Relaxed structures: Fm-3m Pt(110) on Pm-3m MgAu(110)

4 cells of Pt(110) on 3 of MgAu(110), with [1-10] along [1-11]; the film is strained by +1.2% and +1.2% in the plane and −1.3% along its normal. The learned potential PET-MAD placed the film on the substrate, for up to three pairs of terminations. DFT then relaxed up to 6 Å on each side of the interface, with the rest of the substrate held and the rest of the film rigid, and the same atoms of each slab alone.

The strained slab of Fm-3m Pt(110) alone (Pt36), relaxed in r2SCAN+rVV10:
36
Lattice="3.2533 4.6009 0 -6.5066 4.6009 0 0 0 24" pbc="T T F"
Pt -0.343 3.322 6.682
Pt -3.597 5.622 6.682
Pt 1.283 5.622 6.682
Pt -1.97 7.923 6.682
Pt 0.466 1.018 7.806
Pt -2.787 3.318 7.806
Pt 2.093 3.318 7.806
Pt -1.161 5.619 7.806
Pt -0.358 3.311 9.313
Pt -3.611 5.611 9.313
Pt 1.269 5.611 9.313
Pt -1.984 7.911 9.313
Pt 0.453 1.008 10.628
Pt -2.801 3.308 10.629
Pt 2.079 3.308 10.628
Pt -1.174 5.609 10.629
Pt -0.361 3.309 12.007
Pt -3.614 5.61 12.007
Pt 1.266 5.61 12.007
Pt -1.988 7.91 12.007
Pt 0.454 1.01 13.351
Pt -2.799 3.311 13.351
Pt 2.081 3.311 13.351
Pt -1.173 5.611 13.351
Pt -0.357 3.312 14.706
Pt -3.61 5.612 14.706
Pt 1.27 5.612 14.706
Pt -1.984 7.913 14.706
Pt 0.461 1.009 16.213
Pt -2.793 3.309 16.213
Pt 2.087 3.309 16.213
Pt -1.166 5.61 16.213
Pt -0.35 3.311 17.344
Pt -3.604 5.611 17.344
Pt 1.276 5.611 17.344
Pt -1.977 7.911 17.344
